Relaxed structures from a DFT study of interstitial O in amorphous In-Ga-Zn oxide (In:Ga:Zn = 2:1:1)

They can include metastable forms and reference structures, such as a clean host or a free molecule. Learned potentials proposed many of the starting structures, and made any amorphous part.

A periodic cell (Ga18In36O100Zn18), relaxed in r2SCAN:
172
Lattice="13.1901 0 0 0 13.1901 0 0 0 13.1901" pbc="T T T"
O 1.98 1.361 0.085
O 6.462 4.132 0.146
O 1.287 10.516 0.139
O 12.97 12.986 0.066
In 7.061 2.103 0.204
O 11.016 1.854 0.328
O 4.133 6.609 0.315
O 2.838 4.267 0.441
O 10.162 11.408 0.421
Ga 9.331 4.888 0.546
In 5.734 11.622 0.6
O 11.143 4.971 0.696
In 9.921 9.449 0.671
Zn 4.698 4.479 0.851
O 4.756 2.31 1.011
Zn 7.171 7.344 1
O 11.911 8.749 1.135
O 4.208 10.243 1.081
Ga 1.947 2.893 1.181
O 8.685 3.231 1.242
O 0.136 3.26 1.165
O 1.609 8.241 1.297
O 1.434 6.774 1.516
Zn 12.424 1.528 1.605
In 3.881 8.283 1.563
In 0.583 11.832 1.657
O 8.269 5.835 1.848
Zn 9.845 1.85 1.967
O 8.554 8.526 1.952
O 4.469 12.854 2.016
O 7.109 1.097 2.104
O 7.158 11.344 2.13
Ga 5.266 1.258 2.414
O 5.844 7.939 2.474
In 12.014 4.573 2.561
O 9.78 0.075 2.74
In 7.434 4.077 2.757
O 5.454 4.685 2.834
Zn 6.987 9.548 2.816
Ga 8.017 12.807 2.846
O 13.154 0.333 2.904
O 2.478 2.455 2.872
O 12.339 10.891 2.939
Ga 12.126 9.07 2.971
O 2.02 11.238 2.982
O 11.246 2.703 3.053
In 9.133 7.023 3.427
Ga 3.595 12.036 3.401
O 3.185 8.144 3.524
O 0.545 4.86 3.682
O 10.818 5.855 3.738
In 1.649 6.659 3.686
O 0.042 7.994 3.94
In 11.43 12.585 3.927
Zn 1.361 1.295 3.957
O 5.177 1.989 4.049
In 3.799 3.595 4.014
In 5.256 6.55 3.952
O 10.548 8.584 4.019
O 4.705 10.77 4.196
O 8.325 3.014 4.267
O 3.394 5.585 4.389
Zn 10.26 2.733 4.747
O 7.439 9.778 4.693
O 7.569 12.978 4.658
O 2.714 13.156 4.687
O 7.41 6.604 4.752
Ga 3.712 9.315 4.843
Zn 1.269 11.572 4.755
Zn 9.365 9.713 5.093
In 11.837 7.082 5.236
In 6.819 1.954 5.309
O 10.337 11.316 5.298
O 10.708 0.896 5.43
In 6.244 11.435 5.537
O 0.653 2.062 5.566
In 0.325 4.082 5.614
O 4.814 7.923 5.559
O 2.318 10.181 5.67
O 12.926 12.238 5.653
O 3.184 2.953 5.943
O 11.479 3.681 5.973
O 5.985 3.872 6.086
O 0.358 6.101 6.206
In 6.93 8.395 6.234
In 9.186 12.903 6.237
O 5.269 0.031 6.299
Zn 12.428 1.047 6.376
Zn 7.364 5.282 6.422
In 3.329 0.868 6.527
O 10.422 6.447 6.637
O 12.104 8.689 6.813
In 11.896 10.789 6.802
O 8.873 9.048 6.944
O 7.831 1.302 7.011
O 5.57 9.972 6.992
Ga 4.434 3.714 7.081
O 8.762 4.127 7.072
Ga 10.506 4.697 7.133
O 7.677 11.743 7.197
O 6.513 6.775 7.5
In 4.252 7.19 7.459
Zn 0.523 7.554 7.494
In 2.142 10.48 7.663
Zn 10.245 7.907 7.826
O 2.353 8.229 7.764
O 10.444 11.927 7.935
In 6.378 0.034 8.049
O 3.927 5.208 8.01
O 2.474 12.705 7.952
O 4.528 2.127 8.066
O 12.677 1.081 8.273
O 0.161 10.877 8.419
In 8.255 2.675 8.537
In 8.748 10.446 8.575
O 11.252 4.433 8.822
Zn 0.603 12.878 8.843
O 9.984 1.621 8.964
In 5.308 10.049 9.068
Zn 7.091 7.268 9.338
O 4.604 8.119 9.279
O 10.565 9.302 9.325
Ga 10.136 13.048 9.379
In 11.878 2.524 9.507
O 9.057 6.993 9.456
O 0.35 7.828 9.477
O 3.101 10.409 9.493
O 7.248 9.313 9.637
O 5.446 12.091 9.572
O 6.72 1.383 9.653
Zn 12.542 9.614 9.749
Ga 5.005 2.18 9.844
O 8.054 4.199 9.83
O 8.599 12.144 9.845
Zn 4.296 5.301 9.916
In 2.53 8.293 10.043
In 3.296 12.447 10.111
In 9.874 5.133 10.33
O 3.771 1.203 10.73
O 5.134 3.759 10.674
O 5.913 6.412 10.697
Ga 10.012 8.089 10.652
O 1.246 12.785 10.659
Ga 13.006 6.729 10.918
O 11.026 0.122 10.993
O 3.166 6.445 10.956
O 11.208 6.73 11.025
In 7.14 12.872 11.124
O 13.145 2.245 11.222
O 10.665 3.267 11.229
In 6.891 4.746 11.424
O 0.401 5.148 11.647
Zn 7.35 9.361 11.661
O 12.31 9.875 11.674
O 3.58 8.958 11.814
Ga 10.175 1.571 11.941
Ga 4.794 7.432 11.894
Ga 0.761 0.78 11.957
O 8.4 1.258 12.019
O 0.918 7.738 12.018
O 8.761 5.489 12.145
O 9.165 8.772 12.07
O 6.854 11.103 12.163
O 3.698 12.035 12.224
In 11.602 11.738 12.266
In 12.317 3.731 12.545
O 5.963 0.397 12.736
In 3.933 0.924 12.794
In 2.087 5.998 12.762
O 6.288 8.174 12.752
Ga 3.062 10.432 12.81
Ga 0.199 8.998 13.136

A periodic cell (Ga18In36O100Zn18), relaxed in HSE06:
172
Lattice="13.1901 0 0 0 13.1901 0 0 0 13.1901" pbc="T T T"
O 1.996 1.383 0.064
O 6.445 4.088 0.083
O 12.996 12.969 0.062
In 7.069 2.092 0.198
O 1.299 10.514 0.165
O 11.003 1.814 0.339
O 4.119 6.64 0.309
O 2.841 4.281 0.438
O 10.176 11.373 0.44
Ga 9.315 4.874 0.543
In 5.744 11.623 0.61
O 11.127 4.947 0.694
In 9.937 9.422 0.663
Zn 4.707 4.44 0.848
O 4.747 2.289 1.015
Zn 7.162 7.35 1.002
O 4.228 10.23 1.049
O 11.917 8.754 1.148
Ga 1.95 2.904 1.169
O 0.137 3.265 1.157
O 8.66 3.231 1.253
O 1.623 8.227 1.297
O 1.447 6.792 1.503
Zn 12.419 1.552 1.629
In 3.878 8.293 1.571
In 0.583 11.834 1.67
O 8.268 5.824 1.853
O 8.565 8.513 1.945
Zn 9.834 1.838 1.962
O 4.492 12.844 2.04
O 7.124 1.077 2.086
O 7.161 11.34 2.131
Ga 5.291 1.248 2.407
O 5.836 7.939 2.477
In 11.99 4.586 2.557
O 9.784 0.065 2.761
In 7.447 4.079 2.78
O 5.479 4.681 2.828
Zn 7.01 9.542 2.819
O 13.149 0.334 2.911
O 2.465 2.485 2.868
Ga 8.024 12.796 2.85
O 11.229 2.72 3.042
Ga 12.125 9.07 2.983
O 12.353 10.888 2.952
O 2.028 11.275 2.988
In 9.132 7.022 3.42
Ga 3.601 12.054 3.423
O 3.173 8.158 3.523
In 1.649 6.662 3.648
O 0.5 4.901 3.688
O 10.811 5.871 3.735
In 5.258 6.549 3.938
O 0.037 7.981 3.942
In 11.437 12.575 3.935
Zn 1.365 1.316 3.97
O 5.21 2.003 4.031
In 3.808 3.585 4.005
O 10.543 8.58 4.019
O 4.698 10.783 4.221
O 8.313 3.006 4.278
O 3.398 5.58 4.323
Zn 10.257 2.716 4.746
O 7.405 6.606 4.737
O 7.444 9.773 4.697
O 7.571 12.966 4.658
O 2.724 13.176 4.705
Ga 3.708 9.318 4.844
Zn 1.28 11.581 4.767
Zn 9.374 9.711 5.11
In 11.834 7.086 5.24
In 6.817 1.956 5.326
O 10.347 11.315 5.309
O 10.71 0.882 5.433
O 0.625 2.111 5.55
In 6.254 11.432 5.537
In 0.267 4.108 5.602
O 4.803 7.914 5.551
O 2.33 10.192 5.688
O 12.925 12.234 5.66
O 3.213 2.927 5.919
O 11.444 3.69 5.974
O 5.984 3.859 6.103
O 0.312 6.09 6.242
In 6.926 8.395 6.222
In 9.19 12.895 6.224
O 5.298 0.031 6.318
Zn 12.435 1.059 6.378
Zn 7.348 5.28 6.434
In 3.366 0.859 6.54
O 10.435 6.449 6.647
O 12.099 8.709 6.81
In 11.898 10.802 6.815
O 7.846 1.297 7.009
O 8.858 9.046 6.953
O 5.593 9.968 6.98
Ga 4.421 3.713 7.076
O 8.749 4.137 7.098
Ga 10.491 4.704 7.146
O 7.694 11.738 7.186
In 4.247 7.198 7.446
O 6.508 6.79 7.487
Zn 0.513 7.559 7.509
In 2.129 10.489 7.671
Zn 10.238 7.913 7.825
O 2.349 8.234 7.765
O 10.439 11.921 7.947
O 2.486 12.709 7.947
O 3.921 5.222 7.981
In 6.417 0.01 8.056
O 4.496 2.135 8.064
O 12.687 1.105 8.275
O 0.162 10.884 8.422
In 8.27 2.664 8.538
In 8.745 10.442 8.575
O 11.229 4.412 8.832
Zn 0.624 12.904 8.839
O 9.985 1.611 8.992
In 5.312 10.051 9.042
O 4.608 8.129 9.248
Zn 7.075 7.283 9.333
O 10.552 9.292 9.334
Ga 10.121 13.036 9.39
In 11.872 2.52 9.515
O 9.041 6.976 9.468
O 0.367 7.838 9.502
O 3.116 10.416 9.47
O 6.718 1.375 9.635
O 7.243 9.327 9.636
O 5.45 12.08 9.555
Ga 5.009 2.176 9.826
Zn 12.536 9.619 9.763
O 8.568 12.151 9.823
O 8.074 4.157 9.852
Zn 4.273 5.311 9.9
In 2.549 8.295 10.02
In 3.309 12.444 10.108
In 9.869 5.12 10.342
O 5.14 3.77 10.611
Ga 9.998 8.07 10.647
O 1.275 12.815 10.649
O 3.805 1.188 10.732
O 5.896 6.416 10.693
O 3.152 6.458 10.946
Ga 13.007 6.731 10.932
O 11 0.094 11.008
O 11.208 6.721 10.999
In 7.138 12.873 11.131
O 13.126 2.233 11.229
O 10.673 3.261 11.248
In 6.878 4.75 11.392
O 0.402 5.147 11.654
Zn 7.357 9.377 11.668
O 12.324 9.905 11.688
O 3.568 8.965 11.788
Ga 10.176 1.565 11.945
Ga 4.788 7.443 11.897
Ga 0.769 0.781 11.959
O 8.4 1.25 12.021
O 8.748 5.471 12.144
O 0.891 7.724 12.052
O 9.174 8.77 12.068
O 6.858 11.119 12.175
O 3.687 12.038 12.218
In 11.6 11.745 12.297
In 12.325 3.732 12.544
O 5.963 0.393 12.742
O 6.295 8.169 12.736
In 3.938 0.916 12.787
In 2.092 6.006 12.757
Ga 3.064 10.432 12.802
Ga 0.203 9.009 13.144

A periodic cell (Ga18In36O100Zn18, charge -1, net moment 1 μB), relaxed in r2SCAN:
172
Lattice="13.1901 0 0 0 13.1901 0 0 0 13.1901" pbc="T T T"
O 12.968 12.95 0.015
O 1.939 1.371 0.103
O 6.465 4.099 0.059
In 7.004 2.096 0.192
O 4.358 6.509 0.241
O 10.975 1.775 0.299
O 1.274 10.342 0.309
O 2.831 4.278 0.39
O 9.978 11.488 0.376
Ga 9.263 4.881 0.518
In 5.694 11.551 0.576
O 11.085 4.962 0.672
In 9.765 9.53 0.666
Zn 4.716 4.521 0.797
O 4.767 2.3 1.012
Zn 7.091 7.286 0.998
O 11.797 8.85 1.056
O 4.221 10.115 1.099
Ga 1.934 2.939 1.172
O 8.658 3.213 1.237
O 0.109 3.291 1.152
O 1.93 7.191 1.371
Zn 12.391 1.585 1.608
In 3.872 8.113 1.601
In 0.583 11.875 1.64
O 8.233 5.806 1.85
Zn 9.805 1.807 1.929
O 8.485 8.512 1.923
O 4.475 12.863 2.017
O 7.122 1.069 2.083
O 7.15 11.292 2.085
Ga 5.287 1.268 2.427
In 11.926 4.583 2.548
O 5.819 7.872 2.515
O 9.766 0.05 2.736
O 5.488 4.671 2.728
In 7.43 4.014 2.788
Zn 6.913 9.51 2.817
Ga 8.006 12.758 2.797
O 13.17 0.397 2.88
O 2.494 2.512 2.854
Ga 12.023 9.151 2.905
O 12.28 10.959 2.855
O 11.176 2.708 3.031
O 1.998 11.361 3.001
In 1.614 6.782 3.388
In 9.1 7.036 3.407
Ga 3.597 12.089 3.424
O 3.008 8.409 3.487
O 0.453 5.003 3.616
O 10.778 5.881 3.732
O 13.16 8.036 3.778
In 11.459 12.639 3.907
Zn 1.408 1.354 3.954
O 5.259 2.065 4.036
In 3.855 3.687 3.972
O 3.31 5.689 3.996
In 5.318 6.46 4.03
O 10.503 8.626 3.962
O 4.7 10.828 4.21
O 8.258 2.982 4.349
O 7.562 12.927 4.613
O 2.763 0.041 4.726
O 7.419 9.786 4.671
Zn 10.208 2.753 4.755
O 7.47 6.665 4.765
Ga 3.689 9.361 4.85
Zn 1.309 11.676 4.802
Zn 9.342 9.728 5.076
In 11.869 7.13 5.172
O 10.384 11.3 5.261
O 10.722 0.913 5.388
In 6.804 1.775 5.377
O 0.654 2.151 5.527
In 0.321 4.17 5.543
O 4.774 7.95 5.523
In 6.228 11.44 5.533
O 5.302 4.936 5.6
O 12.929 12.312 5.635
O 2.332 10.279 5.697
O 3.251 2.99 5.853
O 11.48 3.693 5.946
O 0.308 6.135 6.23
In 6.925 8.395 6.209
In 9.23 12.853 6.17
Zn 12.422 1.158 6.348
O 5.365 0.133 6.366
Zn 7.219 5.215 6.397
In 3.364 0.937 6.588
O 10.499 6.503 6.606
O 12.148 8.75 6.759
In 11.922 10.841 6.775
O 6.285 3.314 6.927
O 8.879 9.049 6.914
O 7.994 1.173 7.014
O 8.784 4.256 7.001
O 5.539 9.988 6.977
Ga 4.422 3.792 7.06
Ga 10.535 4.756 7.098
O 7.711 11.65 7.102
In 4.266 7.165 7.424
O 6.508 6.805 7.499
Zn 0.525 7.593 7.486
In 2.146 10.51 7.685
Zn 10.258 7.931 7.787
O 2.352 8.261 7.753
O 10.43 11.963 7.931
O 3.834 5.243 8.049
O 2.476 12.713 7.965
In 6.548 13.123 8.105
O 4.095 2.238 8.159
O 12.627 1.116 8.253
In 8.099 2.784 8.369
O 0.157 10.935 8.399
In 8.77 10.453 8.543
O 11.259 4.49 8.804
Zn 0.612 12.95 8.813
O 9.898 1.766 8.965
In 5.302 10.049 9.049
Zn 7.088 7.27 9.317
O 4.601 8.13 9.254
O 10.568 9.32 9.278
Ga 10.031 13.178 9.286
O 9.057 7.021 9.427
In 11.829 2.569 9.482
O 0.35 7.886 9.499
O 3.09 10.413 9.523
O 6.612 1.437 9.574
O 7.262 9.339 9.594
O 5.431 12.079 9.578
Zn 12.529 9.673 9.686
O 8.436 12.29 9.662
Ga 4.885 2.184 9.799
O 8.05 4.227 9.778
Zn 4.193 5.284 9.941
In 2.551 8.296 10.01
In 3.282 12.436 10.149
In 9.849 5.159 10.3
O 5.079 3.757 10.642
Ga 10.013 8.108 10.613
O 1.233 12.828 10.637
O 5.896 6.415 10.652
O 3.784 1.154 10.81
O 10.9 0.189 10.928
Ga 13.009 6.777 10.941
O 3.089 6.464 10.958
O 11.205 6.759 11.006
In 7.073 12.91 11.12
O 13.104 2.266 11.209
O 10.654 3.332 11.241
In 6.855 4.723 11.351
Zn 7.358 9.382 11.605
O 12.229 10.079 11.581
O 0.413 5.216 11.694
O 3.559 8.905 11.833
Ga 0.748 0.811 11.941
Ga 10.103 1.653 11.9
Ga 4.852 7.439 11.873
O 8.334 1.302 11.975
O 9.194 8.869 11.999
O 8.724 5.506 12.113
O 0.801 7.832 12.103
O 6.849 11.114 12.128
In 11.437 11.885 12.274
O 3.62 11.973 12.298
In 12.321 3.782 12.525
O 6.342 8.208 12.719
O 5.929 0.348 12.765
In 2.111 6.082 12.817
In 3.899 0.879 12.867
Ga 3.034 10.336 12.877
Ga 13.138 9.167 12.958

A periodic cell (Ga18In36O100Zn18, charge -1, net moment 1 μB), relaxed in HSE06:
172
Lattice="13.1901 0 0 0 13.1901 0 0 0 13.1901" pbc="T T T"
O 6.447 4.069 0.009
O 13.002 12.923 0.006
O 1.957 1.393 0.076
In 7 2.087 0.181
O 4.363 6.524 0.238
O 10.949 1.697 0.319
O 1.281 10.341 0.327
O 2.83 4.293 0.386
O 10 11.446 0.401
Ga 9.252 4.866 0.512
In 5.696 11.555 0.586
O 11.076 4.937 0.666
In 9.788 9.495 0.66
Zn 4.721 4.523 0.788
O 4.764 2.282 1.001
Zn 7.08 7.291 1.005
O 0.109 3.294 1.134
O 11.805 8.852 1.074
O 4.237 10.098 1.074
Ga 1.937 2.948 1.157
O 8.634 3.21 1.233
O 1.959 7.178 1.377
Zn 12.375 1.618 1.639
In 3.876 8.113 1.612
In 0.578 11.874 1.655
Zn 9.783 1.794 1.931
O 8.24 5.796 1.852
O 8.495 8.505 1.918
O 4.489 12.852 2.037
O 7.129 1.053 2.064
O 7.138 11.292 2.092
Ga 5.298 1.26 2.411
In 11.91 4.604 2.541
O 5.812 7.864 2.525
O 5.506 4.668 2.729
O 9.761 0.039 2.763
O 2.486 2.534 2.844
In 7.436 4.014 2.791
Zn 6.929 9.504 2.822
Ga 8.003 12.75 2.802
O 13.155 0.395 2.884
Ga 12.032 9.144 2.921
O 12.296 10.951 2.877
O 11.159 2.734 3.012
O 2.002 11.388 3.003
In 1.628 6.771 3.378
In 9.101 7.039 3.398
Ga 3.598 12.102 3.443
O 3.009 8.406 3.491
O 0.427 5.021 3.611
O 10.777 5.902 3.724
O 13.161 8.015 3.781
In 11.458 12.627 3.916
Zn 1.409 1.371 3.957
O 5.274 2.065 4.012
In 3.86 3.68 3.964
O 3.325 5.678 3.99
In 5.317 6.446 4.035
O 10.502 8.626 3.965
O 4.688 10.839 4.239
O 8.256 2.971 4.332
O 7.556 12.929 4.617
O 2.76 0.05 4.739
Zn 10.211 2.741 4.748
O 7.423 9.799 4.674
O 7.473 6.7 4.753
Zn 1.315 11.672 4.81
Ga 3.684 9.359 4.852
Zn 9.35 9.733 5.086
In 11.866 7.134 5.178
O 10.383 11.309 5.28
O 10.726 0.905 5.392
In 6.805 1.776 5.361
O 0.628 2.191 5.505
In 0.278 4.19 5.527
O 4.766 7.939 5.525
In 6.234 11.445 5.535
O 5.366 4.881 5.615
O 12.925 12.302 5.64
O 2.336 10.276 5.714
O 3.269 2.966 5.833
O 11.456 3.711 5.939
O 0.283 6.13 6.245
In 6.92 8.413 6.197
In 9.231 12.861 6.173
Zn 12.432 1.163 6.346
O 5.372 0.127 6.372
Zn 7.259 5.279 6.407
In 3.385 0.93 6.591
O 10.51 6.5 6.617
O 12.145 8.766 6.757
In 11.919 10.849 6.787
O 6.25 3.288 6.885
O 8.865 9.057 6.921
O 7.992 1.183 7.003
O 8.774 4.254 7.017
O 5.563 9.989 6.969
Ga 4.399 3.789 7.052
Ga 10.524 4.756 7.108
O 7.718 11.665 7.104
In 4.268 7.18 7.425
O 6.508 6.84 7.492
Zn 0.522 7.599 7.496
In 2.134 10.519 7.691
Zn 10.239 7.934 7.787
O 2.352 8.267 7.762
O 10.423 11.959 7.943
O 3.835 5.259 8.021
O 2.486 12.712 7.955
In 6.556 13.126 8.098
O 4.062 2.248 8.157
O 12.645 1.142 8.253
In 8.124 2.772 8.37
O 0.156 10.939 8.401
In 8.763 10.457 8.541
O 11.234 4.462 8.813
Zn 0.633 12.972 8.807
O 9.902 1.743 8.976
In 5.311 10.058 9.029
O 4.609 8.146 9.238
Zn 7.074 7.292 9.318
O 10.554 9.313 9.287
Ga 10.02 13.16 9.307
O 9.043 7.004 9.436
O 6.61 1.439 9.546
In 11.821 2.556 9.492
O 0.368 7.901 9.524
O 3.107 10.421 9.503
O 7.26 9.356 9.598
O 5.44 12.076 9.562
Zn 12.52 9.682 9.702
O 8.426 12.28 9.671
Ga 4.886 2.185 9.775
O 8.062 4.191 9.79
Zn 4.165 5.289 9.927
In 2.57 8.302 9.994
In 3.294 12.431 10.147
In 9.843 5.144 10.308
O 5.08 3.767 10.591
O 5.883 6.418 10.648
Ga 10.002 8.091 10.608
O 1.263 12.858 10.625
O 3.823 1.136 10.8
O 10.882 0.168 10.947
O 3.075 6.475 10.953
O 11.206 6.748 10.978
Ga 13.01 6.784 10.952
In 7.064 12.905 11.12
O 13.089 2.257 11.215
O 10.66 3.319 11.263
In 6.842 4.724 11.323
Zn 7.37 9.4 11.617
O 12.236 10.103 11.6
O 0.418 5.219 11.692
O 3.547 8.908 11.818
Ga 0.755 0.811 11.943
Ga 10.096 1.643 11.914
Ga 4.853 7.447 11.876
O 8.324 1.296 11.969
O 9.203 8.854 12.002
O 8.715 5.482 12.107
O 0.767 7.815 12.147
O 6.844 11.127 12.14
In 11.436 11.897 12.308
O 3.61 11.974 12.295
In 12.336 3.791 12.514
O 6.353 8.2 12.704
O 5.925 0.342 12.764
In 3.904 0.877 12.848
In 2.116 6.093 12.815
Ga 3.034 10.336 12.875
Ga 13.139 9.181 12.969

A periodic cell (Ga18In36O100Zn18, charge -2), relaxed in r2SCAN:
172
Lattice="13.1901 0 0 0 13.1901 0 0 0 13.1901" pbc="T T T"
O 6.463 4.096 0.039
O 12.976 12.951 0.013
O 1.943 1.374 0.119
In 7.002 2.1 0.197
O 4.35 6.511 0.239
O 10.976 1.764 0.304
O 1.281 10.345 0.309
O 2.836 4.273 0.368
O 9.996 11.494 0.375
Ga 9.25 4.879 0.518
In 5.698 11.554 0.588
O 11.076 4.956 0.673
In 9.761 9.539 0.66
Zn 4.722 4.522 0.811
O 4.776 2.299 1.017
Zn 7.076 7.276 1.01
O 11.799 8.856 1.045
O 4.232 10.106 1.096
Ga 1.947 2.951 1.189
O 8.655 3.212 1.247
O 0.116 3.296 1.158
O 1.895 7.237 1.323
Zn 12.392 1.596 1.621
In 3.863 8.102 1.616
In 0.596 11.887 1.638
Zn 9.796 1.794 1.928
O 8.234 5.804 1.853
O 8.478 8.521 1.907
O 4.485 12.876 2.031
O 7.131 1.065 2.082
O 7.154 11.289 2.09
Ga 5.299 1.283 2.445
O 5.807 7.873 2.519
In 11.903 4.582 2.554
O 9.764 0.041 2.745
O 5.524 4.661 2.699
In 7.45 4.007 2.828
Zn 6.903 9.505 2.824
O 12.288 10.968 2.846
Ga 7.998 12.759 2.816
O 13.184 0.409 2.886
O 2.522 2.535 2.866
Ga 12.019 9.161 2.894
O 11.168 2.701 3.032
O 2.006 11.392 3.006
In 1.592 6.786 3.337
In 9.094 7.054 3.398
Ga 3.606 12.112 3.441
O 2.955 8.454 3.466
O 0.419 5.011 3.619
O 10.764 5.887 3.733
O 3.299 5.707 3.778
O 13.147 8.035 3.76
O 10.503 8.639 3.949
In 11.47 12.643 3.905
Zn 1.436 1.379 3.96
In 3.903 3.735 3.999
In 5.306 6.442 4.046
O 5.29 2.075 4.051
O 4.694 10.836 4.215
O 8.272 2.953 4.369
O 7.554 12.925 4.626
O 2.772 0.056 4.747
O 7.486 6.736 4.742
O 7.421 9.806 4.669
Zn 10.21 2.738 4.769
Ga 3.669 9.367 4.836
Zn 1.321 11.701 4.811
Zn 9.34 9.727 5.075
In 11.872 7.128 5.163
O 10.397 11.292 5.255
O 10.738 0.903 5.387
In 6.795 1.801 5.455
O 0.665 2.159 5.535
In 0.32 4.176 5.543
O 4.745 7.964 5.505
In 6.22 11.44 5.546
O 5.327 4.955 5.555
O 12.933 12.318 5.641
O 2.321 10.289 5.698
O 3.287 3.004 5.852
O 11.481 3.688 5.953
O 0.322 6.141 6.218
In 6.93 8.383 6.183
In 9.232 12.833 6.157
Zn 12.432 1.159 6.348
O 5.361 0.123 6.395
Zn 7.149 5.163 6.398
In 3.368 0.966 6.615
O 10.533 6.495 6.62
O 12.158 8.756 6.74
In 11.926 10.842 6.776
O 8.885 9.043 6.91
O 8.048 1.124 7.037
Ga 4.518 3.797 7.032
O 8.768 4.259 6.994
O 5.54 9.975 6.973
O 6.305 3.159 7.081
Ga 10.515 4.745 7.099
O 7.711 11.627 7.107
In 4.276 7.155 7.403
O 6.505 6.816 7.495
Zn 0.528 7.601 7.471
O 2.352 8.264 7.749
In 2.146 10.511 7.687
Zn 10.247 7.919 7.787
O 10.432 11.959 7.934
O 3.865 5.236 8.03
O 2.47 12.708 7.971
In 6.567 13.114 8.116
O 3.987 2.269 8.191
O 12.622 1.115 8.257
In 8.054 2.784 8.36
O 0.155 10.934 8.403
In 8.771 10.445 8.544
O 11.257 4.486 8.805
Zn 0.616 12.953 8.816
O 9.881 1.775 8.998
In 5.3 10.038 9.04
O 4.596 8.124 9.244
Zn 7.082 7.27 9.306
O 10.57 9.31 9.274
Ga 10.019 13.183 9.281
O 9.054 7.015 9.427
In 11.818 2.564 9.487
O 0.339 7.875 9.478
O 3.079 10.408 9.53
O 6.588 1.398 9.615
O 7.263 9.333 9.598
O 5.426 12.059 9.576
Zn 12.531 9.665 9.683
O 8.438 12.278 9.673
Ga 4.863 2.178 9.776
O 8.065 4.208 9.793
Zn 4.191 5.273 9.919
In 2.551 8.289 10.001
In 3.285 12.432 10.152
In 9.849 5.151 10.303
O 5.078 3.749 10.626
O 5.894 6.415 10.645
Ga 10.008 8.102 10.61
O 1.233 12.831 10.643
O 3.784 1.147 10.823
O 10.902 0.188 10.924
O 3.088 6.455 10.945
Ga 13.005 6.777 10.927
O 11.202 6.757 11.011
In 7.063 12.912 11.124
O 13.108 2.268 11.213
O 10.659 3.333 11.256
In 6.849 4.718 11.338
Zn 7.352 9.381 11.606
O 12.24 10.081 11.576
O 0.407 5.222 11.695
O 3.567 8.901 11.825
Ga 0.76 0.819 11.948
Ga 10.104 1.649 11.902
Ga 4.854 7.434 11.871
O 8.338 1.292 11.993
O 9.198 8.885 11.989
O 8.722 5.512 12.114
O 0.807 7.848 12.064
O 6.853 11.113 12.137
In 11.45 11.887 12.264
O 3.617 11.971 12.305
In 12.325 3.782 12.532
O 6.349 8.194 12.716
O 5.929 0.341 12.779
In 2.118 6.084 12.806
In 3.904 0.88 12.877
Ga 3.044 10.327 12.878
Ga 13.151 9.165 12.955
